Relaxed structures: Hg0.5Zn0.5Se/CdS on InP(001)

Each layer is strained to the substrate's lattice, and an alloy is one quasirandom cell.

A superlattice of the two layers (Cd24Hg12S24Se24Zn12), relaxed in r2SCAN:
96
Lattice="8.3226 0 0 0 8.3226 0 0 0 35.23" pbc="T T T"
Zn 4.185 4.185 0.633
Zn 8.297 4.184 0.638
Zn 4.186 8.304 0.65
Hg 8.282 8.302 0.701
Se 2.086 4.177 1.915
Se 6.237 4.286 2.018
Se 2.217 0.009 2.075
Se 6.089 8.22 2.186
Hg 2.149 2.159 3.617
Hg 6.209 2.158 3.589
Hg 2.145 6.196 3.645
Zn 6.212 6.199 3.568
Se 8.192 6.224 4.999
Se 4.326 6.088 5.15
Se 0.008 2.075 5.166
Se 4.18 2.198 5.317
Zn 4.201 4.194 6.711
Hg 8.251 4.2 6.743
Hg 4.209 8.25 6.682
Hg 8.255 8.252 6.708
Se 2.205 4.312 8.117
Se 6.091 4.164 8.277
Se 2.078 8.199 8.267
Se 6.232 0 8.419
Hg 2.149 2.14 9.655
Zn 6.205 2.122 9.673
Zn 2.129 6.209 9.664
Zn 6.2 6.206 9.67
Se 0.002 6.083 10.914
Se 8.205 2.213 11.058
Se 4.165 6.235 11.073
Se 4.306 2.082 11.217
Hg 8.265 8.259 12.43
Zn 4.195 4.2 12.483
Zn 8.283 4.197 12.473
Zn 4.195 8.275 12.476
Se 2.073 4.179 13.737
Se 2.184 8.317 13.838
Se 6.245 4.312 13.881
Se 6.119 8.186 13.992
Hg 2.105 2.126 15.404
Hg 6.228 2.127 15.378
Zn 6.218 6.215 15.444
Hg 2.098 6.215 15.459
Se 4.286 6.208 16.95
Se 8.193 6.235 16.901
Se 0.001 2.082 17.009
Se 4.166 2.091 17.057
Cd 4.173 4.181 18.632
Cd 8.297 4.19 18.569
Cd 4.177 8.281 18.581
Cd 8.301 8.288 18.56
S 2.06 4.182 20.034
S 2.072 8.295 20.014
S 6.253 4.167 20.081
S 6.246 8.309 20.061
Cd 2.074 2.071 21.464
Cd 6.244 2.071 21.514
Cd 2.074 6.245 21.52
Cd 6.245 6.245 21.538
S 4.146 2.079 22.949
S 0.012 2.078 22.957
S 0.004 6.241 22.985
S 4.154 6.241 22.976
Cd 0.002 0.007 24.427
Cd 4.158 0.007 24.423
Cd 0.002 4.151 24.429
Cd 4.158 4.152 24.425
S 2.079 0.001 25.883
S 6.242 0.001 25.88
S 2.08 4.161 25.89
S 6.241 4.161 25.887
Cd 2.075 2.077 27.342
Cd 6.248 2.077 27.344
Cd 2.075 6.246 27.344
Cd 6.248 6.246 27.346
S 0.002 2.076 28.81
S 4.16 2.064 28.788
S 0.003 6.249 28.817
S 4.159 6.261 28.797
Cd 4.152 4.158 30.215
Cd 0.01 0.006 30.285
Cd 4.153 0.006 30.277
Cd 0.011 4.159 30.268
S 6.24 0.011 31.732
S 2.105 4.146 31.71
S 6.221 4.156 31.677
S 2.085 0.023 31.762
Cd 6.212 6.225 33.142
Cd 2.118 2.105 33.235
Cd 6.217 2.105 33.169
Cd 2.113 6.227 33.164
S 8.301 2.214 34.614
S 8.315 6.113 34.557
S 4.197 2.078 34.718
S 4.172 6.252 34.663
